Relaxed structures from a DFT study of Ta on Al's site at the antiphase boundary on (112) in RuAl (Pm-3m)

They can include metastable forms and reference structures, such as a clean host or a free molecule. Learned potentials proposed many of the starting structures, and made any amorphous part.

A guest at one site (Al79Ru80Ta), relaxed in r2SCAN:
160
Lattice="8.4377 0 0 0 10.334 0 0 -1.3438 24.4593" pbc="T T T"
Al 2.109 1.095 0.57
Al 6.329 1.095 0.57
Ru 2.11 3.68 0.572
Ru 6.327 3.68 0.572
Al 2.109 6.263 0.571
Al 6.329 6.263 0.571
Ru 2.109 8.845 0.573
Ru 6.328 8.845 0.573
Ru 0 1.947 1.786
Ru 4.219 1.947 1.786
Al 0 4.533 1.779
Al 4.219 4.531 1.785
Ru 0 7.114 1.787
Ru 4.219 7.113 1.788
Al 0 9.698 1.785
Al 4.219 9.697 1.783
Ru 2.11 0.214 2.999
Ru 6.328 0.214 2.999
Al 2.11 2.799 2.998
Al 6.328 2.799 2.998
Ru 2.109 5.382 3.002
Ru 6.328 5.382 3.002
Al 2.11 7.966 3.002
Al 6.328 7.966 3.002
Al 0 1.073 4.213
Al 4.219 1.071 4.213
Ru 0 3.658 4.204
Ru 4.219 3.654 4.215
Al 0 6.24 4.219
Al 4.219 6.237 4.219
Ru 0 8.82 4.214
Ru 4.219 8.819 4.213
Ru 2.113 1.933 5.423
Ru 6.325 1.933 5.423
Al 2.109 4.511 5.438
Al 6.329 4.511 5.438
Ru 2.11 7.095 5.431
Ru 6.328 7.095 5.431
Al 2.108 9.681 5.43
Al 6.329 9.681 5.43
Ru 0 0.208 6.636
Ru 4.219 0.202 6.635
Al 0 2.791 6.626
Ru 0 5.369 6.646
Ru 4.219 5.365 6.644
Al 4.219 2.777 6.666
Al 0 7.939 6.653
Al 4.219 7.941 6.651
Al 2.12 1.039 7.85
Al 6.318 1.039 7.85
Ru 2.104 3.625 7.87
Ru 6.334 3.625 7.87
Al 2.107 6.196 7.877
Al 6.331 6.196 7.877
Ru 2.108 8.793 7.851
Ru 6.33 8.793 7.851
Al 0 4.484 9.044
Al 4.219 4.476 9.045
Al 0 9.627 9.002
Al 4.219 9.623 9.01
Ru 0 1.88 9.091
Ru 4.219 1.882 9.129
Ru 4.219 7.049 9.102
Ru 0 7.053 9.123
Al 2.114 2.694 10.247
Al 6.324 2.694 10.247
Al 2.124 7.843 10.217
Al 6.313 7.843 10.217
Ru 2.118 0.087 10.372
Ru 6.32 0.087 10.372
Ru 2.111 5.262 10.435
Ru 6.326 5.262 10.435
Ta 0 0.951 11.482
Al 4.219 1.002 11.465
Al 0 6.127 11.469
Al 4.219 6.187 11.451
Ru 0 8.711 11.51
Ru 4.219 8.775 11.534
Ru 0 3.563 11.556
Ru 4.219 3.618 11.569
Ru 2.102 9.364 12.822
Ru 6.336 9.364 12.822
Ru 2.113 4.162 12.86
Ru 6.325 4.162 12.86
Al 2.107 6.77 12.929
Al 6.331 6.77 12.929
Al 2.139 1.613 13.01
Al 6.299 1.613 13.01
Ru 0 2.483 14.004
Ru 4.219 2.493 13.998
Ru 0 7.652 13.954
Ru 4.219 7.659 13.961
Al 0 -0.112 14.178
Al 4.219 -0.106 14.165
Al 0 5.056 14.165
Al 4.219 5.07 14.165
Ru 2.114 0.692 15.31
Ru 6.324 0.692 15.31
Ru 2.109 5.866 15.27
Ru 6.329 5.866 15.27
Al 2.107 8.443 15.334
Al 6.33 8.443 15.334
Al 2.108 3.276 15.367
Al 6.33 3.276 15.367
Al 0 1.547 16.53
Al 4.219 1.543 16.529
Ru 0 4.125 16.542
Ru 4.219 4.12 16.536
Al 0 6.716 16.507
Al 4.219 6.712 16.51
Ru 0 9.282 16.536
Ru 4.219 9.276 16.53
Al 2.111 -0.196 17.74
Al 6.326 -0.196 17.74
Al 2.112 4.978 17.73
Al 6.326 4.978 17.73
Ru 2.108 7.549 17.742
Ru 6.33 7.549 17.742
Ru 2.109 2.385 17.757
Ru 6.328 2.385 17.757
Ru 0 0.653 18.963
Ru 4.219 0.652 18.963
Al 0 3.238 18.962
Al 4.219 3.239 18.959
Ru 0 5.823 18.957
Ru 4.219 5.823 18.958
Al 0 8.404 18.958
Al 4.219 8.404 18.955
Ru 2.11 -1.07 20.176
Ru 6.328 -1.07 20.176
Al 2.109 1.513 20.176
Al 6.329 1.513 20.176
Ru 2.109 4.102 20.174
Ru 6.328 4.102 20.174
Al 2.109 6.682 20.17
Al 6.328 6.682 20.17
Al 0 -0.216 21.39
Al 4.219 -0.216 21.389
Ru 0 2.37 21.389
Ru 4.219 2.369 21.388
Al 0 4.953 21.386
Al 4.219 4.953 21.387
Ru 0 7.535 21.387
Ru 4.219 7.536 21.388
Ru 2.11 0.637 22.602
Ru 6.328 0.637 22.602
Al 2.109 3.22 22.604
Al 6.328 3.22 22.604
Ru 2.109 5.804 22.6
Ru 6.328 5.804 22.6
Al 2.109 8.387 22.606
Al 6.328 8.387 22.606
Ru 0 -1.097 23.816
Ru 4.219 -1.097 23.816
Al 0 1.487 23.818
Al 4.219 1.487 23.817
Ru 0 4.072 23.814
Ru 4.219 4.071 23.816
Al 0 6.655 23.818
Al 4.219 6.654 23.818

A guest at one site (Al79Ru80Ta), relaxed in r2SCAN:
160
Lattice="8.4377 0 0 0 10.334 0 0 -1.3438 24.4593" pbc="T T T"
Al 2.109 1.098 0.572
Al 6.328 1.097 0.569
Ru 2.109 3.682 0.572
Ru 6.328 3.681 0.571
Al 2.109 6.268 0.566
Al 6.328 6.265 0.571
Ru 2.109 8.849 0.573
Ru 6.328 8.847 0.574
Ru 0 1.955 1.786
Ru 4.219 1.955 1.786
Al 4.22 4.54 1.783
Al 8.436 4.54 1.783
Ru 0 7.123 1.788
Ru 4.219 7.123 1.788
Al 0 9.706 1.786
Al 4.219 9.706 1.786
Ru 2.109 0.229 3.003
Ru 6.328 0.229 3.001
Al 2.109 2.814 3.002
Al 6.328 2.814 3.002
Ru 2.109 5.401 2.993
Ru 6.328 5.398 3.004
Al 2.109 7.982 3.006
Al 6.328 7.979 3.008
Al 0.002 1.092 4.218
Al 4.217 1.092 4.218
Ru 4.221 3.675 4.213
Ru 8.436 3.675 4.213
Al 0 6.257 4.224
Al 4.219 6.257 4.224
Ru 0 8.839 4.22
Ru 4.219 8.839 4.22
Ru 2.109 1.963 5.435
Ru 6.328 1.955 5.428
Al 6.328 4.539 5.446
Al 2.109 4.553 5.409
Ru 2.109 7.125 5.438
Ru 6.328 7.12 5.441
Al 2.109 9.703 5.435
Al 6.328 9.703 5.434
Ru 0.002 0.23 6.645
Ru 4.217 0.23 6.645
Al 4.228 2.81 6.644
Al 8.428 2.81 6.644
Ru 0.007 5.394 6.658
Ru 4.212 5.394 6.658
Al 0.003 7.971 6.667
Al 4.216 7.971 6.667
Al 6.328 1.049 7.849
Al 2.109 1.055 7.843
Ru 2.109 3.669 7.861
Ru 6.328 3.654 7.876
Al 6.328 6.236 7.892
Al 2.109 6.252 7.887
Ru 2.109 8.836 7.877
Ru 6.328 8.825 7.863
Al 4.23 9.678 9.042
Al 8.427 9.678 9.042
Ru 4.241 1.92 9.096
Ru 8.416 1.92 9.096
Al 4.233 4.537 9.055
Al 8.423 4.537 9.055
Ru -0.001 7.104 9.13
Ru 4.22 7.104 9.13
Al 2.109 7.894 10.25
Al 6.328 7.901 10.246
Ta 2.109 2.723 10.25
Al 6.328 2.734 10.255
Ru 2.109 0.136 10.42
Ru 6.328 0.155 10.436
Ru 2.109 5.343 10.456
Ru 6.328 5.312 10.464
Al 4.228 1.055 11.467
Al 8.429 1.055 11.467
Al 4.221 6.237 11.467
Al 8.435 6.237 11.467
Ru 4.233 3.653 11.556
Ru 8.423 3.653 11.556
Ru 4.22 8.833 11.551
Ru 8.436 8.833 11.551
Ru 2.109 9.262 12.827
Ru 6.328 9.267 12.84
Ru 2.109 4.098 12.881
Ru 6.328 4.114 12.874
Al 2.109 6.673 12.95
Al 6.328 6.694 12.949
Al 2.109 1.526 12.956
Al 6.328 1.536 12.953
Ru 0.003 7.614 13.946
Ru 4.216 7.614 13.946
Ru 4.222 2.444 13.959
Ru 8.435 2.444 13.959
Al 0 -0.139 14.148
Al 4.219 -0.139 14.148
Al 0.004 5.031 14.155
Al 4.215 5.031 14.155
Ru 2.109 0.643 15.272
Ru 6.328 0.641 15.276
Ru 2.109 5.822 15.291
Ru 6.328 5.812 15.278
Al 2.109 8.393 15.339
Al 6.328 8.39 15.341
Al 2.109 3.221 15.355
Al 6.328 3.22 15.352
Al 0 1.51 16.505
Al 4.219 1.51 16.505
Ru 0 4.084 16.529
Ru 4.219 4.084 16.529
Al 4.221 6.68 16.505
Al 8.435 6.68 16.505
Ru 0.001 9.249 16.523
Ru 4.218 9.249 16.523
Al 2.109 -0.227 17.726
Al 6.328 -0.23 17.727
Ru 2.109 2.347 17.744
Ru 6.328 2.346 17.743
Al 2.109 4.937 17.731
Al 6.328 4.939 17.728
Ru 2.109 7.518 17.742
Ru 6.328 7.517 17.742
Al 0 8.379 18.95
Al 4.218 8.379 18.95
Ru -0.001 0.628 18.951
Ru 4.219 0.628 18.951
Al 0 3.211 18.951
Al 4.218 3.211 18.951
Ru 0 5.796 18.951
Ru 4.219 5.796 18.951
Ru 2.109 -1.089 20.169
Ru 6.328 -1.09 20.17
Al 2.109 1.491 20.169
Al 6.328 1.492 20.169
Ru 2.109 4.077 20.17
Ru 6.328 4.077 20.168
Al 2.109 6.66 20.168
Al 6.328 6.658 20.168
Al 0.001 -0.23 21.383
Al 4.218 -0.23 21.383
Ru 0 2.353 21.383
Ru 4.219 2.353 21.383
Al 0 4.937 21.382
Al 4.219 4.937 21.382
Ru 0 7.521 21.382
Ru 4.219 7.521 21.382
Ru 2.109 0.626 22.599
Ru 6.328 0.626 22.598
Al 2.109 3.21 22.602
Al 6.328 3.21 22.601
Ru 2.109 5.795 22.597
Ru 6.328 5.794 22.598
Al 2.109 8.377 22.601
Al 6.328 8.376 22.603
Ru 0 -1.1 23.814
Ru 4.218 -1.1 23.814
Al 0 1.484 23.815
Al 4.219 1.484 23.815
Ru -0.001 4.068 23.813
Ru 4.22 4.068 23.813
Al 0 6.651 23.815
Al 4.219 6.651 23.815

A guest at one site (Al79Ru80Ta), relaxed in r2SCAN:
160
Lattice="8.4377 0 0 0 10.334 0 0 -1.3438 24.4593" pbc="T T T"
Al 2.109 1.1 0.57
Al 6.328 1.1 0.57
Ru 2.109 3.682 0.571
Ru 6.328 3.682 0.571
Al 2.111 6.267 0.567
Al 6.327 6.267 0.567
Ru 2.11 8.851 0.571
Ru 6.328 8.851 0.571
Ru 0 1.963 1.786
Ru 4.219 1.962 1.787
Al 0 4.547 1.783
Al 4.219 4.546 1.782
Ru 0 7.135 1.774
Ru 4.219 7.13 1.788
Al 0 9.716 1.783
Al 4.219 9.713 1.787
Ru 2.11 0.24 3.004
Ru 6.328 0.24 3.004
Al 2.107 2.824 3.006
Al 6.33 2.824 3.006
Ru 2.112 5.41 2.998
Ru 6.326 5.41 2.998
Al 2.11 7.991 3.006
Al 6.328 7.991 3.006
Al 0 1.106 4.216
Al 4.219 1.107 4.221
Ru 0 3.696 4.218
Ru 4.219 3.688 4.211
Al 0 6.288 4.186
Al 4.219 6.274 4.226
Ru 0 8.861 4.215
Ru 4.219 8.857 4.22
Ru 2.104 1.972 5.439
Ru 6.334 1.972 5.439
Al 2.118 4.558 5.424
Al 6.32 4.558 5.424
Ru 2.105 7.139 5.44
Ru 6.332 7.139 5.44
Al 2.108 9.722 5.445
Al 6.329 9.722 5.445
Al 0 2.827 6.642
Al 4.219 2.81 6.629
Ru 0 5.442 6.621
Ru 0 0.263 6.655
Ru 4.219 0.252 6.653
Ru 4.219 5.414 6.657
Al 0 8.02 6.659
Al 4.219 8 6.668
Al 2.12 1.086 7.892
Al 6.318 1.086 7.892
Ru 2.133 3.682 7.859
Ru 6.305 3.682 7.859
Al 2.13 6.282 7.885
Al 6.308 6.282 7.885
Ru 2.109 8.858 7.878
Ru 6.329 8.858 7.878
Ta 0 4.553 9.031
Ru 0 1.939 9.115
Ru 4.219 1.989 9.124
Al 4.219 4.573 9.065
Ru 4.219 7.142 9.14
Ru 0 7.165 9.13
Al 0 9.728 9.054
Al 4.219 9.737 9.058
Al 2.109 2.754 10.267
Al 6.329 2.754 10.267
Al 2.118 7.936 10.262
Al 6.32 7.936 10.262
Ru 2.107 0.181 10.462
Ru 6.331 0.181 10.462
Ru 2.127 5.356 10.472
Ru 6.311 5.356 10.472
Al 0 1.1 11.465
Al 4.219 1.119 11.455
Al 0 6.283 11.474
Al 4.219 6.307 11.482
Ru 0 3.686 11.594
Ru 4.219 3.712 11.563
Ru 0 8.863 11.556
Ru 4.219 8.879 11.561
Ru 2.107 9.228 12.844
Ru 6.33 9.228 12.844
Al 2.106 1.476 12.95
Al 6.332 1.476 12.95
Ru 2.116 4.053 12.858
Ru 6.322 4.053 12.858
Al 2.108 6.647 12.953
Al 6.33 6.647 12.953
Ru 4.219 2.411 13.936
Ru 0 7.575 13.937
Ru 4.219 7.582 13.94
Ru 0 2.401 13.963
Al 0 -0.173 14.147
Al 4.219 -0.168 14.142
Al 0 4.993 14.152
Al 4.219 5.001 14.151
Ru 2.111 0.607 15.274
Ru 6.326 0.607 15.274
Al 2.113 3.185 15.345
Al 6.325 3.185 15.345
Ru 2.111 5.775 15.274
Ru 6.327 5.775 15.274
Al 2.108 8.354 15.338
Al 6.329 8.354 15.338
Al 0 1.479 16.503
Al 4.219 1.483 16.498
Ru 0 4.052 16.525
Ru 4.219 4.054 16.525
Al 0 6.649 16.498
Al 4.219 6.651 16.5
Ru 0 9.218 16.522
Ru 4.219 9.22 16.521
Al 2.109 -0.256 17.724
Al 6.328 -0.256 17.724
Ru 2.11 2.321 17.74
Ru 6.328 2.321 17.74
Al 2.109 4.911 17.725
Al 6.328 4.911 17.725
Ru 2.109 7.489 17.737
Ru 6.329 7.489 17.737
Ru 0 0.606 18.948
Ru 4.219 0.607 18.947
Al 0 3.189 18.948
Al 4.219 3.19 18.948
Ru 0 5.774 18.947
Ru 4.219 5.774 18.947
Al 0 8.357 18.947
Al 4.219 8.357 18.945
Ru 2.11 -1.107 20.165
Ru 6.328 -1.107 20.165
Al 2.11 1.475 20.166
Al 6.328 1.475 20.166
Ru 2.109 4.06 20.166
Ru 6.329 4.06 20.166
Al 2.109 6.642 20.165
Al 6.329 6.642 20.165
Al 0 -0.242 21.38
Al 4.219 -0.243 21.38
Ru 0 2.341 21.381
Ru 4.219 2.34 21.38
Al 0 4.926 21.38
Al 4.219 4.924 21.379
Ru 0 7.509 21.378
Ru 4.219 7.508 21.379
Ru 2.11 0.618 22.597
Ru 6.328 0.618 22.597
Al 2.109 3.202 22.6
Al 6.328 3.202 22.6
Ru 2.111 5.786 22.595
Ru 6.327 5.786 22.595
Al 2.109 8.369 22.599
Al 6.329 8.369 22.599
Ru 0 -1.103 23.811
Ru 4.219 -1.103 23.812
Al 0 1.481 23.814
Al 4.219 1.481 23.813
Ru 0 4.065 23.811
Ru 4.219 4.065 23.811
Al 4.219 6.648 23.813
Al 0 6.65 23.807

A guest at one site (Al79Ru80Ta), relaxed in r2SCAN:
160
Lattice="8.4377 0 0 0 10.334 0 0 -1.3438 24.4593" pbc="T T T"
Al 2.118 1.086 0.568
Al 6.319 1.086 0.568
Ru 2.138 3.67 0.554
Ru 6.3 3.67 0.554
Al 2.119 6.271 0.567
Al 6.318 6.271 0.567
Ru 2.109 8.846 0.575
Ru 6.329 8.846 0.575
Ru 0 1.93 1.792
Ru 4.219 1.966 1.787
Ta 0 4.546 1.793
Al 4.219 4.548 1.79
Ru 4.219 7.129 1.798
Ru 0 7.163 1.793
Al 0 9.713 1.79
Al 4.219 9.715 1.79
Ru 2.109 0.245 3.013
Ru 6.329 0.245 3.013
Al 2.119 2.821 3.018
Al 6.319 2.821 3.018
Ru 2.139 5.423 3.033
Ru 6.299 5.423 3.033
Al 2.118 8.005 3.018
Al 6.319 8.005 3.018
Al 0 1.095 4.239
Al 4.219 1.112 4.229
Ru 4.219 3.696 4.23
Al 0 6.277 4.239
Ru 0 8.851 4.23
Ru 4.219 8.866 4.236
Ru 0 3.675 4.271
Al 4.219 6.299 4.262
Ru 2.107 1.975 5.453
Ru 6.33 1.975 5.453
Al 2.118 4.559 5.466
Al 6.32 4.559 5.466
Ru 2.103 7.145 5.455
Ru 6.335 7.145 5.455
Al 2.106 9.728 5.451
Al 6.332 9.728 5.451
Ru 0 0.256 6.669
Ru 4.219 0.26 6.662
Al 0 2.823 6.708
Al 4.219 2.838 6.675
Ru 0 5.423 6.663
Ru 4.219 5.428 6.671
Al 0 8.006 6.682
Al 4.219 8.004 6.678
Al 2.111 1.1 7.904
Al 6.327 1.1 7.904
Ru 2.111 3.695 7.886
Ru 6.327 3.695 7.886
Al 2.107 6.267 7.904
Al 6.33 6.267 7.904
Ru 2.11 8.863 7.881
Ru 6.328 8.863 7.881
Ru 0 1.969 9.139
Ru 4.219 1.972 9.131
Al 0 4.562 9.064
Al 4.219 4.562 9.065
Ru 0 7.139 9.132
Ru 4.219 7.14 9.13
Al 0 9.727 9.065
Al 4.219 9.729 9.061
Al 2.11 2.751 10.26
Al 6.327 2.751 10.26
Al 2.111 7.918 10.257
Al 6.327 7.918 10.257
Ru 2.11 0.171 10.463
Ru 6.328 0.171 10.463
Ru 2.109 5.339 10.463
Ru 6.328 5.339 10.463
Al 0 1.098 11.461
Al 4.219 1.104 11.455
Al 0 6.267 11.456
Al 4.219 6.271 11.455
Ru 0 3.688 11.557
Ru 4.219 3.692 11.557
Ru 0 8.857 11.556
Ru 4.219 8.86 11.557
Ru 2.109 4.06 12.84
Ru 6.329 4.06 12.84
Ru 2.109 9.227 12.839
Ru 6.329 9.227 12.839
Al 2.11 1.482 12.941
Al 6.327 1.482 12.941
Al 2.109 6.649 12.939
Al 6.329 6.649 12.939
Ru 0 2.412 13.935
Ru 4.219 2.413 13.934
Ru 0 7.58 13.933
Ru 4.219 7.58 13.933
Al 0 -0.168 14.139
Al 4.219 -0.168 14.138
Al 0 4.999 14.138
Al 4.219 5 14.137
Ru 2.11 0.612 15.265
Ru 6.328 0.612 15.265
Al 2.109 3.19 15.332
Al 6.329 3.19 15.332
Ru 2.11 5.779 15.264
Ru 6.327 5.779 15.264
Al 2.109 8.357 15.331
Al 6.329 8.357 15.331
Al 0 1.484 16.49
Al 4.219 1.484 16.49
Ru 0 4.056 16.514
Ru 4.219 4.056 16.512
Al 0 6.654 16.483
Al 4.219 6.651 16.489
Ru 0 9.223 16.513
Ru 4.219 9.222 16.514
Al 2.11 -0.252 17.715
Al 6.328 -0.252 17.715
Ru 2.109 2.324 17.729
Ru 6.328 2.324 17.729
Al 2.111 4.914 17.713
Al 6.327 4.914 17.713
Ru 2.11 7.492 17.729
Ru 6.327 7.492 17.729
Ru 0 0.608 18.937
Ru 4.219 0.608 18.939
Al 0 3.191 18.94
Al 4.219 3.192 18.935
Ru 0 5.78 18.927
Ru 4.219 5.776 18.939
Al 0 8.361 18.936
Al 4.219 8.358 18.941
Ru 2.11 -1.107 20.157
Ru 6.328 -1.107 20.157
Al 2.106 1.476 20.159
Al 6.331 1.476 20.159
Ru 2.112 4.063 20.153
Ru 6.326 4.063 20.153
Al 2.11 6.642 20.158
Al 6.328 6.642 20.158
Al 0 4.939 21.342
Al 0 -0.242 21.37
Al 4.219 -0.241 21.374
Ru 0 2.347 21.375
Ru 4.219 2.34 21.364
Al 4.219 4.925 21.377
Ru 0 7.514 21.369
Ru 4.219 7.51 21.375
Ru 2.104 0.617 22.589
Ru 6.334 0.617 22.589
Al 2.118 3.202 22.581
Al 6.32 3.202 22.581
Ru 2.107 5.785 22.591
Ru 6.331 5.785 22.591
Al 2.106 8.368 22.598
Al 6.332 8.368 22.598
Ru 0 -1.097 23.811
Ru 4.219 -1.112 23.805
Al 0 1.478 23.803
Al 4.219 1.457 23.78
Ru 0 4.079 23.772
Ru 4.219 4.058 23.81
Al 4.219 6.644 23.813
Al 0 6.661 23.804

A guest at one site (Al79Ru80Ta), relaxed in r2SCAN:
160
Lattice="8.4377 0 0 0 10.334 0 0 -1.3438 24.4593" pbc="T T T"
Ta 2.109 1.102 0.575
Al 6.328 1.101 0.574
Ru 2.109 3.718 0.576
Ru 6.328 3.682 0.582
Al 2.109 6.268 0.574
Al 6.328 6.268 0.574
Ru 2.109 8.82 0.575
Ru 6.328 8.853 0.57
Ru 4.248 1.979 1.815
Ru 8.409 1.979 1.815
Al 4.228 4.562 1.797
Al 8.429 4.562 1.797
Ru 0.001 7.136 1.795
Ru 4.218 7.136 1.795
Al 4.229 9.711 1.798
Al 8.428 9.711 1.798
Ru 6.328 0.249 3.014
Al 2.109 2.829 3.023
Al 6.328 2.85 3.047
Ru 2.109 5.404 3.014
Ru 6.328 5.419 3.02
Al 2.109 7.981 3.023
Al 6.328 7.997 3.015
Ru 2.109 0.229 3.055
Al 4.228 1.108 4.246
Al 8.429 1.108 4.246
Ru 0.007 3.692 4.235
Ru 4.212 3.692 4.235
Al 0.003 6.277 4.23
Al 4.216 6.277 4.23
Ru 0.003 8.857 4.233
Ru 4.216 8.857 4.233
Al 6.328 9.729 5.45
Ru 2.109 1.971 5.451
Ru 6.328 1.978 5.463
Al 2.109 4.56 5.458
Al 6.328 4.561 5.452
Ru 2.109 7.137 5.458
Ru 6.328 7.142 5.452
Al 2.109 9.713 5.484
Ru 4.22 0.258 6.669
Ru 8.436 0.258 6.669
Al 0.003 2.837 6.677
Al 4.216 2.837 6.677
Ru -0.001 5.428 6.664
Ru 4.219 5.428 6.664
Al 0 8.005 6.678
Al 4.219 8.005 6.678
Al 2.109 1.101 7.903
Al 6.328 1.1 7.905
Ru 2.109 3.697 7.882
Ru 6.328 3.697 7.879
Al 2.109 6.266 7.905
Al 6.328 6.269 7.902
Ru 2.109 8.86 7.891
Ru 6.328 8.863 7.88
Ru -0.001 1.973 9.13
Ru 4.219 1.973 9.13
Al 4.22 4.561 9.062
Al 8.437 4.561 9.062
Ru 0 7.139 9.13
Ru 4.219 7.139 9.13
Al 4.22 9.728 9.065
Al 8.437 9.728 9.065
Al 2.109 2.751 10.256
Al 6.328 2.752 10.256
Al 2.109 7.916 10.262
Al 6.328 7.919 10.255
Ru 2.109 0.171 10.459
Ru 6.328 0.171 10.461
Ru 2.109 5.338 10.462
Ru 6.328 5.339 10.461
Al 0.001 1.102 11.454
Al 4.218 1.102 11.454
Al 0 6.269 11.454
Al 4.219 6.269 11.454
Ru 0 3.691 11.555
Ru 4.219 3.691 11.555
Ru 0 8.857 11.555
Ru 4.219 8.857 11.555
Ru 2.109 4.06 12.837
Ru 6.328 4.06 12.837
Ru 2.109 9.227 12.838
Ru 6.328 9.226 12.838
Al 2.109 1.481 12.939
Al 6.328 1.481 12.937
Al 2.109 6.649 12.938
Al 6.328 6.648 12.939
Ru -0.001 2.413 13.931
Ru 4.22 2.413 13.931
Ru 0 7.579 13.932
Ru 4.219 7.579 13.932
Al 0 -0.168 14.136
Al 4.219 -0.168 14.136
Al 0 4.999 14.136
Al 4.219 4.999 14.136
Ru 2.109 0.611 15.263
Ru 6.328 0.612 15.261
Al 2.109 3.191 15.325
Al 6.328 3.189 15.33
Ru 2.109 5.778 15.262
Ru 6.328 5.778 15.263
Al 2.109 8.356 15.33
Al 6.328 8.356 15.33
Al -0.001 1.484 16.486
Al 4.22 1.484 16.486
Ru 0 4.055 16.512
Ru 4.219 4.055 16.512
Al -0.001 6.651 16.488
Al 4.219 6.651 16.488
Ru 0 9.221 16.511
Ru 4.219 9.221 16.511
Al 2.109 -0.255 17.714
Al 6.328 -0.254 17.712
Ru 2.109 2.327 17.717
Ru 6.328 2.324 17.729
Al 2.109 4.915 17.712
Al 6.328 4.912 17.715
Ru 2.109 7.489 17.726
Ru 6.328 7.49 17.729
Ru 4.221 0.61 18.932
Ru 8.436 0.61 18.932
Al 0 3.191 18.938
Al 4.219 3.191 18.938
Ru 0 5.774 18.937
Ru 4.219 5.774 18.937
Al 0.003 8.358 18.938
Al 4.216 8.358 18.938
Al 2.109 1.489 20.127
Ru 6.328 9.226 20.149
Ru 2.109 -1.101 20.16
Al 6.328 1.474 20.162
Ru 2.109 4.067 20.153
Ru 6.328 4.062 20.159
Al 2.109 6.643 20.154
Al 6.328 6.642 20.159
Al 4.227 -0.241 21.36
Al 8.429 -0.241 21.36
Ru 0.002 2.341 21.373
Ru 4.216 2.341 21.373
Al 0.003 4.924 21.376
Al 4.216 4.924 21.376
Ru 0.006 7.507 21.372
Ru 4.213 7.507 21.372
Ru 2.109 0.633 22.555
Ru 6.328 0.612 22.594
Al 2.109 3.215 22.588
Al 6.328 3.198 22.598
Ru 2.109 5.791 22.594
Ru 6.328 5.776 22.589
Al 6.328 8.344 22.565
Al 2.109 8.366 22.587
Ru 4.247 -1.116 23.793
Ru 8.409 -1.116 23.793
Al 4.229 1.486 23.809
Al 8.428 1.486 23.809
Ru 0.001 4.061 23.813
Ru 4.218 4.061 23.813
Al 4.227 6.635 23.81
Al 8.429 6.635 23.81
